Relaxed surfaces of CsTaI6 (C2/c)

Miller indices refer to the conventional cell with roughly a = 13.5 Å, b = 7.0 Å, c = 13.7 Å, beta = 101.5°. A slab's termination, or an adsorbate's site, needn't be the most stable one. Unless it was free, the lattice is the bulk crystal's, which may come from another functional.

A (11-1) slab (4 Cs, 24 I and 4 Ta atoms), relaxed in r2SCAN+rVV10:
32
Lattice="7.6524 0 0 1.9643 14.382 0 0 0 27.6327" pbc="T T F"
I 1.907 0.461 8.216
I 6.63 10.016 8.699
Cs 2.834 11.212 9.187
I 5.619 6.327 9.494
I 1.697 7.44 9.73
I 4.566 2.403 10.335
I 0.817 3.436 10.543
Ta 2.228 1.133 10.874
Ta 6.966 8.261 10.861
I 5.572 13.12 11.247
I 9.451 14.161 11.416
I 4.628 9.16 11.979
I 8.321 10.269 12.214
Cs 3.494 5.38 12.812
I 7.359 6.594 12.991
I 2.481 1.612 13.571
I 6.283 2.762 14.062
I 3.37 12.162 14.642
Cs 7.234 13.375 14.821
I 2.408 8.486 15.418
I 6.101 9.596 15.654
I 1.277 4.594 16.216
I 5.157 5.635 16.386
Ta 6.536 3.241 16.759
Ta 3.762 10.495 16.771
I 0.295 0.938 17.09
I 4.199 1.97 17.297
I 9.031 11.316 17.903
I 5.11 12.429 18.139
Cs 7.895 7.544 18.445
I 4.099 8.74 18.934
I 6.857 3.913 19.417

A (111) slab (4 Cs, 24 I and 4 Ta atoms), relaxed in r2SCAN+rVV10:
32
Lattice="7.6524 0 0 0.8526 15.4425 0 0 0 26.623" pbc="T T F"
I 7.774 11.832 8.141
I 0.718 6.345 8.458
I 2.455 2.852 8.89
I 3.867 12.516 9.11
I 6.344 3.343 9.858
Cs 5.687 8.927 9.95
I 1.105 14.994 10.232
Ta 1.048 4.539 10.509
Ta 1.471 12.282 10.481
I 1.874 9.564 10.757
I 3.427 5.81 11.224
Cs 4.133 0.271 11.516
I 6.808 12.086 11.942
I 7.357 6.269 12.239
I 1.359 2.839 12.652
I 2.87 12.661 12.852
I 4.523 8.903 13.771
I 5.182 3.283 13.971
I 7.689 15.294 14.384
I 0.586 9.478 14.681
Cs 2.408 5.85 15.107
I 3.114 0.311 15.399
I 5.519 12 15.866
Ta 5.493 1.583 16.114
Ta 5.922 9.282 16.142
I 6.288 6.569 16.391
Cs 1.707 12.637 16.673
I 0.197 2.778 16.765
I 3.527 9.048 17.513
I 4.086 3.27 17.733
I 6.675 15.219 18.165
I 7.272 9.732 18.482

A (10-1) slab (4 Cs, 24 I and 4 Ta atoms), relaxed in r2SCAN+rVV10:
32
Lattice="7.0748 0 0 0 17.301 0 0 0 26.0838" pbc="T T F"
I 0.552 5.24 8.181
I 2.985 13.891 8.181
I 3.941 7.115 8.86
I 6.671 15.766 8.86
I 2.931 0.271 9.574
I 0.607 8.922 9.574
Ta 1.731 6.482 10.319
Ta 1.806 15.132 10.319
Cs 6.528 2.153 10.513
Cs 4.084 10.803 10.513
I 2.875 4.103 11.108
I 0.662 12.754 11.108
I 6.553 5.947 11.825
I 4.059 14.597 11.825
I 2.842 7.694 12.558
I 0.695 16.344 12.558
I 4.233 1.1 13.526
I 6.38 9.75 13.526
I 0.521 2.847 14.259
I 3.016 11.498 14.259
I 4.2 4.691 14.976
I 6.413 13.341 14.976
Cs 0.547 6.641 15.571
Cs 2.991 15.292 15.571
Ta 5.344 2.312 15.765
Ta 5.268 10.962 15.765
I 4.144 8.522 16.51
I 6.468 17.173 16.51
I 3.134 1.679 17.224
I 0.403 10.329 17.224
I 6.522 3.553 17.903
I 4.09 12.204 17.903

A (133) slab (12 Cs, 72 I and 12 Ta atoms), relaxed in r2SCAN+rVV10:
96
Lattice="15.466 0 0 1.9707 20.5682 0 0 0 30.4672" pbc="T T F"
I 2.558 7.761 8.202
I 11.479 10.698 8.197
I 12.378 6.856 8.25
I 5.934 9.793 8.256
Ta 4.206 8.798 10.133
Ta 11.897 8.805 10.127
I 14.619 9.421 10.108
I 2.829 11.161 10.115
I 5.571 6.404 10.201
I 9.248 8.233 10.19
I 11.885 14.236 10.162
I 2.146 15.141 10.163
I 11.024 18.07 10.206
Cs 15.506 5.594 10.312
I 5.533 17.126 10.251
Cs 8.424 12.078 10.421
I 14.212 16.725 12.015
I 12.347 6.887 12.114
I 2.522 7.885 12.145
I 11.598 10.664 12.145
Ta 3.753 16.163 12.112
Ta 11.521 16.165 12.112
I 2.411 18.54 12.083
I 9.545 1.036 12.173
I 15.151 1.962 12.177
I 3.082 3.811 12.177
I 8.792 4.866 12.22
I 5.859 9.75 12.161
Cs 15.102 12.711 12.214
I 5.153 13.756 12.203
I 8.827 15.574 12.216
Cs 8.019 19.452 12.435
I 11.968 14.217 14.042
I 6.444 2.402 14.144
Ta 9.161 2.976 14.128
I 2.075 15.215 14.084
I 11.191 17.999 14.13
I 2.729 0.497 14.197
Ta 1.388 2.907 14.171
I 11.863 3.446 14.153
I 15.527 5.323 14.162
Cs 5.588 6.343 14.188
I 5.405 17.113 14.154
I 9.087 8.4 14.339
Cs 14.661 20.029 14.259
I 14.783 9.316 14.37
I 2.7 11.234 14.373
I 8.35 12.216 14.413
I 9.508 0.987 16.054
I 15.159 1.969 16.094
I 3.076 3.887 16.097
I 8.771 4.803 16.128
Cs 5.168 13.742 16.209
Cs 12.27 6.86 16.28
I 2.332 7.88 16.305
I 5.996 9.757 16.315
Ta 8.698 10.227 16.339
Ta 1.004 10.296 16.296
I 11.414 10.801 16.324
I 15.129 12.706 16.27
I 8.639 15.773 16.337
I 14.424 16.659 16.313
I 2.288 18.556 16.383
I 7.861 19.554 16.425
Cs 11.811 14.32 18.032
I 9.066 8.337 18.247
Cs 2.756 0.492 18.253
I 6.261 2.539 18.322
I 11.999 3.453 18.306
I 15.337 5.318 18.322
I 14.777 9.392 18.29
I 2.707 11.241 18.29
I 8.314 12.168 18.294
I 11.003 18.197 18.251
I 14.676 20.015 18.264
I 5.511 6.316 18.353
I 1.952 15.232 18.384
Ta 8.308 17.607 18.355
Ta 16.076 17.608 18.355
I 5.618 17.047 18.452
Cs 9.434 1.125 20.046
Cs 2.353 7.609 20.155
I 14.296 16.646 20.216
Ta 5.961 4.398 20.34
Ta 13.653 4.405 20.334
I 8.611 4.971 20.277
I 12.287 6.8 20.266
I 8.806 15.702 20.261
I 2.217 18.63 20.304
I 7.945 19.536 20.305
I 15.029 2.043 20.352
I 3.239 3.782 20.359
I 11.925 3.41 22.211
I 5.48 6.347 22.217
I 6.38 2.505 22.27
I 15.301 5.442 22.265

A (101) slab (6 Cs, 36 I and 6 Ta atoms), relaxed in r2SCAN+rVV10:
48
Lattice="7.0748 0 0 0 21.1504 0 0 0 29.8979" pbc="T T F"
I 6.487 7.384 8.145
I 4.125 17.959 8.145
I 4.165 10.297 9.378
I 6.447 20.873 9.378
I 3.123 6.556 9.957
I 0.414 17.131 9.957
Ta 5.333 8.071 10.49
Ta 5.279 18.646 10.49
Cs 4.3 2.788 10.886
Cs 6.312 13.363 10.886
I 0.488 9.562 11.183
I 3.049 20.137 11.183
I 6.551 5.88 11.731
I 4.062 16.456 11.731
I 0.759 2.026 12.464
I 2.778 12.602 12.464
I 4.232 8.74 12.97
I 6.38 19.315 12.97
I 2.955 4.958 13.856
I 0.583 15.534 13.856
I 4.032 1.269 14.435
I 6.58 11.844 14.435
Ta 1.769 2.732 14.949
Cs 0.602 8.019 14.949
Ta 1.769 13.307 14.949
Cs 2.935 18.595 14.949
I 6.58 4.195 15.463
I 4.032 14.77 15.463
I 0.583 0.505 16.042
I 2.955 11.08 16.042
I 4.232 7.299 16.928
I 6.38 17.874 16.928
I 2.778 3.437 17.434
I 0.759 14.012 17.434
I 6.551 10.158 18.167
I 4.062 20.733 18.167
I 0.488 6.477 18.715
I 3.049 17.052 18.715
Cs 6.312 2.676 19.012
Cs 4.3 13.251 19.012
Ta 5.333 7.968 19.408
Ta 5.279 18.543 19.408
I 3.123 9.483 19.941
I 0.414 20.058 19.941
I 4.165 5.741 20.52
I 6.447 16.316 20.52
I 6.487 8.655 21.752
I 4.125 19.23 21.752

A (31-5) slab (10 Cs, 60 I and 10 Ta atoms), relaxed in r2SCAN+rVV10 with the first 48 atoms held:
80
Lattice="12.5962 0 0 6.5177 21.5079 0 0 0 31.3385" pbc="T T F"
I 5.199 1.635 12.806
I 14.308 20.221 12.819
I 2.387 4.783 12.916
Cs 12.395 7.858 12.887
I 9.679 10.997 12.91
I 7.188 13.985 12.892
I 16.97 17.017 12.967
Ta 12.934 2.97 13.281
Ta 9.895 13.724 13.281
I 10.885 1.157 13.645
I 15.416 10.43 13.594
I 5.481 7.226 13.742
I 12.601 13.463 13.669
I 10.11 16.451 13.651
Cs 7.394 19.589 13.674
I 8.072 4.304 13.755
I 1.83 1.683 15.208
I 11.835 4.605 15.195
I 9.023 7.753 15.305
Cs 6.435 10.828 15.276
I 16.315 13.967 15.299
I 13.824 16.955 15.28
I 11.01 19.987 15.356
Ta 6.974 5.94 15.669
Ta 16.53 16.694 15.669
I 4.924 4.126 16.033
I 9.455 13.4 15.982
I 16.746 19.42 16.04
Cs 7.512 1.051 16.062
I 14.708 7.274 16.144
I 12.117 10.196 16.13
I 6.641 16.433 16.058
I 8.466 4.653 17.597
I 5.875 7.575 17.583
I 11.128 1.449 17.745
I 15.658 10.723 17.694
Cs 13.07 13.798 17.665
I 10.355 16.937 17.687
I 7.863 19.924 17.669
Ta 13.609 8.91 18.058
Ta 10.57 19.663 18.058
I 4.268 0.882 18.429
I 11.56 7.096 18.422
I 16.091 16.37 18.371
I 13.277 19.403 18.447
Cs 1.552 4.021 18.451
I 8.748 10.244 18.533
I 6.156 13.166 18.519
I 3.683 10.999 8.187
I 4.822 1.303 8.95
I 13.915 19.829 8.992
I 8.354 1.814 10.495
I 3.016 7.95 10.536
I 13.127 10.896 10.508
I 10.347 14.059 10.586
Cs 5.595 4.798 10.714
Ta 15.852 10.768 10.836
Ta 6.331 0.024 10.861
I 16.014 13.462 11.21
I 10.75 19.715 11.225
I 1.386 1.348 11.345
I 5.936 10.436 11.297
I 11.448 4.311 11.363
Cs 13.286 16.63 11.412
Cs 7.178 16.757 19.926
I 8.011 1.444 20.042
I 2.499 7.568 19.975
I 12.561 10.531 19.993
I 9.715 13.672 20.113
I 17.047 19.925 20.128
Ta 10.692 1.112 20.502
Ta 7.616 11.855 20.478
Cs 8.352 7.082 20.625
I 0.82 0.983 20.83
I 10.931 3.93 20.803
I 5.593 10.066 20.844
I 10.118 19.329 20.753
I 6.549 13.558 22.347
I 9.125 10.576 22.389
I 10.264 0.88 23.151

A (21-1) slab (10 Cs, 60 I and 10 Ta atoms), relaxed in r2SCAN+rVV10 with the first 48 atoms held:
80
Lattice="15.466 0 0 -6.6009 17.4873 0 0 0 31.3094" pbc="T T F"
I 2.656 8.092 12.817
I -0.528 10.652 12.786
I -3.553 13.105 12.824
Cs 12.132 0.672 12.853
I 9.055 3.271 12.886
I 5.734 5.706 12.858
I 8.713 15.693 12.976
Ta 3.025 5.393 13.262
Ta 10.758 5.393 13.262
I 6.203 12.58 13.548
I 12.461 7.515 13.638
I 6.579 0.134 13.738
I 3.395 2.694 13.707
I 0.317 5.08 13.666
Cs 9.385 10.114 13.671
I 3.003 15.168 13.7
I -0.159 1.39 15.21
I 12.123 3.95 15.179
I 9.099 6.403 15.217
Cs 2.717 11.458 15.246
I -0.36 14.056 15.278
I -3.681 16.491 15.251
I 5.898 8.991 15.368
Ta 1.343 16.178 15.655
Ta 9.076 16.178 15.655
I 3.389 5.878 15.941
I 9.647 0.813 16.031
Cs 6.57 3.412 16.064
I 0.188 8.466 16.092
I -2.836 10.919 16.131
I 9.446 13.479 16.099
I 6.367 15.865 16.059
Cs -0.098 4.756 17.639
I 8.97 9.79 17.644
I 5.892 12.176 17.603
I 2.708 14.736 17.572
I -0.317 17.189 17.61
I 12.292 7.354 17.671
I 3.084 2.29 17.761
Ta -1.471 9.477 18.047
Ta 6.262 9.477 18.047
I -6.026 16.664 18.334
I 0.232 11.599 18.424
I 12.84 1.764 18.485
I 9.815 4.218 18.523
I 6.631 6.777 18.492
I 3.553 9.164 18.451
Cs -2.845 14.197 18.456
I 5.404 11.694 8.181
I -0.237 11.048 8.912
I -3.241 13.586 8.965
I -3.623 10.001 10.478
I 8.527 12.471 10.456
I 5.451 14.854 10.471
I 2.623 4.918 10.562
Cs -0.512 7.451 10.661
Ta -1.864 12.112 10.837
Ta 5.829 12.103 10.805
I -0.143 14.195 11.229
I 12.474 4.332 11.302
I 9.45 6.79 11.319
I 6.25 9.427 11.263
I 3.144 11.797 11.334
Cs -3.173 16.65 11.496
Cs 5.86 15.706 19.814
I 6.143 3.073 19.975
I 3.037 5.442 20.046
I -0.163 8.08 19.991
I -3.187 10.538 20.007
I 9.43 0.674 20.081
Ta 3.458 2.767 20.504
Ta 11.151 2.758 20.473
Cs 9.799 7.418 20.648
I 6.664 9.951 20.747
I 3.836 0.015 20.838
I 12.91 4.868 20.831
I 0.76 2.399 20.854
I 12.528 1.284 22.345
I 9.524 3.821 22.397
I 3.883 3.175 23.129

A (110) slab (4 Cs, 24 I and 4 Ta atoms), relaxed in r2SCAN+rVV10 with the first 15 atoms held:
32
Lattice="7.6524 0 0 -2.4178 13.5388 0 0 0 30.4473" pbc="T T F"
I 4.44 11.585 12.596
I 0.677 12.417 13.235
Ta 5.461 0.292 13.374
I 0.176 1.705 13.512
I 4.065 2.538 14.151
I 1.256 5.536 14.436
I 4.985 6.427 15.146
I 2.281 9.204 15.249
Cs -1.534 10.204 15.963
I 3.323 13.116 16.011
Ta 2.617 6.769 16.497
I 1.912 0.423 16.982
Cs 6.769 3.335 17.03
I 2.954 4.334 17.744
I 0.25 7.112 17.847
I 4.509 6.078 8.199
I 0.607 7.001 8.854
I 5.541 9.772 8.957
Cs 1.752 10.695 9.954
Ta 5.871 7.303 10.256
I 5.132 0.984 10.647
Cs 2.429 4.001 10.996
I 6.259 4.888 11.471
I 3.556 7.683 11.643
I -0.409 8.545 12.283
I 3.964 8.005 18.518
I 1.147 11.015 18.822
I 5.07 11.841 19.466
I 4.541 1.128 19.697
Ta -0.226 13.233 19.732
I 0.783 1.972 20.363
I 0.081 12.546 22.285

A (20-3) slab (6 Cs, 36 I and 6 Ta atoms), relaxed in r2SCAN+rVV10 with the first 25 atoms held:
48
Lattice="7.0748 0 0 3.5374 22.1936 0 0 0 31.5385" pbc="T T F"
Ta 5.306 19.498 12.678
I 4.218 16.966 12.827
I 6.453 11.722 13.045
I 4.027 6.608 13.462
Cs 6.47 1.505 13.708
I 7.565 18.596 13.955
I 2.915 13.482 14.372
I 7.755 8.239 14.59
Ta 1.769 5.706 14.739
I 2.857 3.174 14.887
I 4.159 20.124 15.105
I 6.585 15.01 15.523
Cs 4.142 9.907 15.769
I 6.585 4.804 16.016
I 7.697 21.883 16.433
I 2.857 16.64 16.651
Ta 8.843 14.108 16.8
I 7.755 11.575 16.948
I 2.915 6.332 17.166
I 0.49 1.217 17.583
Cs 6.47 18.308 17.83
I 4.027 13.206 18.077
I 6.453 8.091 18.494
I 4.218 2.848 18.712
Ta 5.306 0.315 18.86
I 4.108 10.504 8.212
I 7.538 12.068 9.316
Cs 2.782 7.275 9.941
I 6.476 18.82 10.261
I 4.237 13.737 10.399
Ta 5.307 11.216 10.618
I 6.331 8.603 10.724
I 10.163 20.427 11.372
Cs 7.685 15.331 11.803
I 3.043 10.378 11.953
I 7.698 5.023 12.235
I 6.418 22.05 12.49
I 9.95 19.95 18.992
I 7.697 14.756 19.205
I 3.057 9.578 19.564
Cs 7.639 4.633 19.916
I 6.622 21.57 20.139
I 6.411 11.221 20.808
I 4.18 6.148 21.018
Ta 5.261 8.803 20.995
I 6.473 0.949 21.257
I 7.47 7.74 22.218
I 4.043 9.324 23.314

A (312) slab (8 Cs, 48 I and 8 Ta atoms), relaxed in r2SCAN+rVV10 with the first 32 atoms held:
64
Lattice="12.5962 0 0 -2.1442 16.7365 0 0 0 31.6601" pbc="T T F"
Cs 0.201 1.656 13.738
I 3.574 4.076 13.739
I 10.091 8.758 13.668
I 7.409 16.021 13.67
I 6.722 6.36 13.819
I 0.793 11.302 13.793
I 3.939 13.616 13.756
Ta 1.233 14.016 14
I 10.484 4.935 14.181
I -1.474 14.415 14.244
I 1.672 16.729 14.207
I 7.115 2.537 14.332
I 1.036 7.219 14.261
Cs 4.408 9.638 14.262
I 7.653 12.01 14.329
Ta 5.623 4.518 15.535
I 4.13 6.499 16.737
I 1.448 13.762 16.74
I 10.209 1.817 16.809
I 10.575 11.357 16.826
Cs 4.693 16.134 16.807
I 0.761 4.101 16.889
I 7.429 9.043 16.862
Ta 7.869 11.757 17.07
I 4.524 2.676 17.251
I 7.672 4.96 17.331
Cs 11.044 7.379 17.332
I 5.162 12.156 17.314
I 8.308 14.47 17.277
I 1.155 0.278 17.402
I 1.693 9.751 17.399
Ta 12.259 2.259 18.605
I 6.987 16.493 8.205
I 9.519 6.373 10.652
I 0.073 8.643 10.744
I 6.779 13.511 10.72
I 9.934 15.827 10.673
Cs 6.469 3.843 10.927
Ta 7.189 16.219 10.902
I 9.888 2.207 11.11
I 0.468 4.807 11.229
I 1.034 14.253 11.247
I 4.506 16.682 11.171
Cs 10.41 11.949 11.436
Ta 11.598 6.76 12.473
I 10.747 4.235 19.781
I 8.073 11.505 19.791
Cs -1.2 13.89 19.775
I 7.337 1.888 19.946
I 1.409 6.803 19.922
I 4.625 9.031 19.895
I 2.082 16.325 19.852
Ta 1.953 9.522 20.218
I 11.182 0.407 20.304
Cs 4.908 5.009 20.311
I 2.375 12.199 20.328
I 1.687 2.713 20.383
I -0.808 9.915 20.398
I 5.599 14.809 20.44
Ta 6.287 0 21.753
I 4.794 2.047 22.862
I 2.132 9.244 22.887
I 8.329 0.444 23.441
I 2.952 14.929 23.355

A (11-2) slab (6 Cs, 36 I and 6 Ta atoms), relaxed in r2SCAN+rVV10 with the first 28 atoms held:
48
Lattice="7.6524 0 0 -1.3061 17.5813 0 0 0 33.377" pbc="T T F"
I 6.852 7.412 12.918
I 3.024 8.698 13
Ta 0.459 16.846 12.959
I 3.126 1.596 13.532
I 7.05 0.465 13.666
I 1.906 12.201 14.315
I 5.67 11.162 14.457
Cs 1.996 5.329 14.953
I 5.81 4.119 15.161
Ta 3.303 10.069 15.364
I 0.795 16.018 15.567
Cs 4.61 14.808 15.775
I 0.936 8.975 16.271
I 4.699 7.936 16.413
I 0.862 2.091 17.062
I 4.786 0.96 17.196
I 3.582 11.439 17.728
Ta 6.147 3.292 17.769
I -0.247 12.725 17.81
I -0.145 5.624 18.342
I 3.78 4.492 18.476
I 6.288 16.229 19.126
I 2.399 15.189 19.268
Cs 6.378 9.357 19.763
I 2.54 8.146 19.971
Ta 0.032 14.096 20.174
I 6.483 2.465 20.377
Cs 2.646 1.254 20.585
I 6.261 4.742 8.155
I 5.219 8.318 9.497
I 1.281 7.245 9.567
I 1.413 0.143 10.303
Cs 5.28 1.513 10.357
Ta 6.612 6.15 10.505
Cs 0.176 10.672 11.278
I 4.215 5.057 11.4
I 0.371 4.007 11.539
I 2.813 15.648 12.162
I -0.915 14.519 12.309
I 5.336 13.053 21.089
I 1.422 12.006 21.217
I 5.3 6.143 21.781
I 1.62 4.93 21.994
I 0.342 15.542 22.506
Ta 2.955 7.285 22.672
I 4.292 9.642 23.117
I 0.571 8.45 23.282
I 3.358 6.438 25.173

A (112) slab (6 Cs, 36 I and 6 Ta atoms), relaxed in r2SCAN+rVV10 with the first 25 atoms held:
48
Lattice="7.6524 0 0 -3.5295 19.2966 0 0 0 31.7517" pbc="T T F"
I 0.058 15.844 12.573
I 1.912 0.008 13.072
I -2.101 12.312 13.053
I 3.947 16.065 13.598
I 3.52 9.035 13.679
Cs 1.737 12.612 14.244
I 1.256 5.553 14.441
Ta -1.338 17.052 14.619
I -0.404 9.255 14.797
Cs 6.769 2.196 14.993
I 4.985 5.773 15.559
I 1.028 18.039 15.64
I 2.954 2.496 16.184
I -1.059 14.8 16.166
I -2.735 18.26 16.665
Ta 2.617 5.159 16.81
I 4.44 11.355 16.955
I 2.281 7.823 17.436
I 2.765 14.816 17.454
I 0.677 11.576 17.98
I 0.25 4.546 18.061
Cs 6.119 8.123 18.627
I 5.639 1.064 18.824
Ta 3.044 12.563 19.001
I 3.978 4.766 19.179
I 6.824 0.984 8.113
I 5.122 4.493 8.626
I 3.081 1.238 9.117
I 4.536 10.009 10.048
Cs -2.592 17.381 10.094
Ta 5.429 2.235 10.154
Cs 2.439 6.664 10.837
I 0.156 3.206 11.156
I 0.608 10.287 11.155
I 2.163 19.271 11.723
I 6.257 6.986 11.789
I 4.062 3.391 12.24
Ta 5.875 9.643 12.453
Cs 0.018 17.079 19.449
I 1.708 1.275 19.891
I -2.259 13.528 19.993
I 3.332 10.261 20.513
I 3.859 17.309 20.522
I 1.651 13.734 21.031
Ta 7.069 0.718 21.283
I 6.672 3.331 21.829
I 4.676 0.005 22.424
I 0.77 0.261 23.549

A (100) slab (4 Cs, 24 I and 4 Ta atoms), relaxed in r2SCAN+rVV10 with the first 10 atoms held:
32
Lattice="7.0748 0 0 0 13.753 0 0 0 29.6822" pbc="T T F"
I 4.027 1.426 12.886
I 3.048 8.302 12.886
I 6.394 6.574 13.857
I 0.681 13.45 13.857
Cs 2.933 4.784 14.841
Cs 4.142 11.66 14.841
I 6.394 2.993 15.825
I 0.681 9.87 15.825
I 3.048 1.265 16.797
I 4.027 8.141 16.797
Cs 0.714 10.287 8.668
I 4.264 8.596 9.127
I 2.871 1.62 9.175
I 0.468 6.782 10.138
I 6.601 13.647 10.13
I 4.132 5.127 10.97
I 2.969 11.985 11.086
Ta 1.76 0.735 11.498
Ta 5.302 7.495 11.547
I 0.61 3.136 12.01
I 6.411 9.989 12.095
I 0.663 6.455 17.588
I 6.464 13.308 17.672
Ta 1.772 8.949 18.135
Ta 5.315 1.956 18.185
I 4.105 4.459 18.596
I 2.942 11.317 18.713
I 6.607 9.662 19.544
I 0.474 2.797 19.552
I 4.203 1.071 20.508
I 2.811 7.847 20.555
Cs 6.361 6.157 21.014

A (20-1) slab (4 Cs, 24 I and 4 Ta atoms), relaxed in r2SCAN+rVV10 with the first 9 atoms held:
32
Lattice="7.0748 0 0 3.5374 14.0779 0 0 0 29.3539" pbc="T T F"
Ta 5.306 5.082 13.063
I 3.048 5.099 14.627
Cs 2.933 1.074 14.688
I 6.394 3.116 14.666
I 6.453 7.011 14.665
I 2.915 9.215 14.711
I 6.585 11.127 14.749
I 9.932 13.109 14.709
Ta 8.843 11.143 16.312
I 2.859 0.908 8.138
I 10.235 12.921 8.203
I 6.569 11.032 8.267
Cs 6.404 2.637 8.543
Ta 5.366 12.929 9.851
I 0.703 0.814 11.441
I 7.552 5.059 11.407
I 4.239 7.039 11.357
I 4.253 11.054 11.449
I 7.631 13.089 11.352
I 4.106 3.149 11.457
Cs 7.703 9.06 11.628
I 0.646 1.218 17.897
I 4.015 3.118 17.894
I 7.754 5.113 17.902
Cs 4.143 7.035 17.929
I 7.737 9.146 17.883
I 4.008 11.12 17.865
I 7.713 13.044 17.877
Ta 1.749 3.083 19.596
I 2.942 5.11 21.046
I 2.928 1.191 21.089
I 6.605 3.173 21.073

A (001) slab (4 Cs, 24 I and 4 Ta atoms), relaxed in r2SCAN+rVV10 with the first 10 atoms held:
32
Lattice="7.6524 0 0 -1.1117 12.5471 0 0 0 29.86" pbc="T T F"
I 0.176 3.13 12.98
I 3.446 9.404 12.98
I 4.065 2.572 13.868
I -0.317 8.845 13.868
Cs 2.386 6.053 14.93
Cs 5.657 12.326 14.93
I 6.224 5.435 15.992
I 1.842 11.709 15.992
I 1.256 2.567 16.88
I 4.527 8.84 16.88
Cs 0.964 0.331 8.718
I 6.845 3.728 9.235
I 2.46 10.056 9.244
I 3.106 3.21 10.127
I 6.379 9.441 10.138
I 5.703 0.472 11.107
I 1.392 6.744 11.071
Ta 5.444 3.208 11.578
Ta 1.079 9.39 11.558
I 5.198 5.858 12.042
I 0.827 12.088 12.17
I 0.571 8.284 17.717
I 4.993 1.925 17.798
Ta 5.92 6.896 18.249
Ta 2.635 0.657 18.339
I 3.548 5.59 18.766
I -0.834 11.885 18.774
I -0.374 5.017 19.71
I 2.91 11.271 19.752
I 2.313 2.117 20.612
I 5.602 8.394 20.637
Cs 1.774 7.93 21.191

A (11-4) slab (8 Cs, 48 I and 8 Ta atoms), relaxed in r2SCAN+rVV10 with the first 32 atoms held:
64
Lattice="7.6524 0 0 -0.1943 27.3818 0 0 0 31.6534" pbc="T T F"
Cs 5.266 3.609 13.747
I 4.206 7.486 13.699
I 0.795 19.293 13.654
I 6.202 26.997 13.728
I 3.024 11.538 13.823
I 1.906 15.28 13.824
I 7.208 23.24 13.77
Ta 4.841 24.612 14.011
I 0.317 6.563 14.197
I 6.852 10.305 14.198
I 5.67 14.357 14.322
Cs 4.61 18.233 14.274
I 3.48 22.227 14.293
I 2.474 25.985 14.251
I 1.428 2.549 14.367
Ta 3.303 13.652 15.555
I 5.177 24.754 16.743
I 3.126 5.076 16.816
Cs 1.996 9.07 16.835
I 0.936 12.947 16.788
I 4.132 1.318 16.859
I 7.406 16.998 16.912
I 6.288 20.74 16.912
Ta 1.765 2.691 17.099
I 7.05 4.064 17.339
I 4.699 12.024 17.286
I 3.582 15.766 17.286
I 0.404 0.306 17.382
I 2.399 19.817 17.41
Cs 1.339 23.694 17.363
I 5.81 8.01 17.455
Ta 0.032 19.112 18.643
I 0.07 18.908 8.21
I 1.836 21.48 10.561
I 6.238 6.038 10.746
I 5.189 9.83 10.718
I 2.802 17.718 10.717
Ta 0.451 19.111 10.882
Cs 0.723 25.159 10.898
I 1.263 8.861 11.19
I 6.717 16.7 11.248
I 5.746 20.472 11.178
I 4.531 24.505 11.206
Cs 0.153 12.748 11.472
Ta 6.586 8.191 12.466
Cs 6.459 14.568 19.689
I 2.093 2.832 19.827
I 0.898 6.835 19.894
I 7.545 10.584 19.855
I 5.331 18.383 19.871
I 4.111 22.478 19.939
I 3.029 26.189 19.911
Ta 6.168 8.135 20.26
I 1.431 17.414 20.348
Cs 5.907 1.623 20.367
I 3.829 9.549 20.405
I 0.336 21.161 20.379
I 6.775 25.249 20.415
I 4.841 5.764 20.516
Ta 4.377 24.504 21.761
I 6.578 8.355 22.904
I 2.039 23.962 22.938
I 4.756 26.751 23.339
I 5.803 22.948 23.413

A (201) slab (4 Cs, 24 I and 4 Ta atoms), relaxed in r2SCAN+rVV10 with the first 15 atoms held:
32
Lattice="7.0748 0 0 -3.5374 16.4984 0 0 0 29.769" pbc="T T F"
I 3.048 9.388 12.548
I 4.159 13.079 12.966
I 6.394 0.476 13.263
Ta -1.769 10.63 13.498
I 0.681 4.285 13.734
I -0.622 8.18 14.031
I 0.49 11.871 14.449
Cs -0.605 15.732 14.885
I 4.027 3.095 15.32
I 2.915 6.786 15.738
I 4.218 10.681 16.035
Ta 1.769 4.337 16.271
I 2.857 14.491 16.507
I 0.622 1.887 16.803
I -0.49 5.578 17.221
I 4.211 0.359 8.217
Cs 2.79 12.013 9.728
I -3.066 15.692 9.776
I 6.444 2.934 10.168
Ta 5.309 0.495 10.719
I -0.73 10.538 10.849
I 0.548 14.542 11.308
I 3.05 1.729 11.676
Cs 4.212 5.42 12.394
Cs 0.619 9.474 17.574
I -0.483 13.209 18.005
I 4.122 0.397 18.508
I 2.871 4.405 18.749
Ta 1.764 14.513 19.133
I 2.87 11.97 19.516
I -3.078 15.672 20.018
I 0.585 14.427 21.54
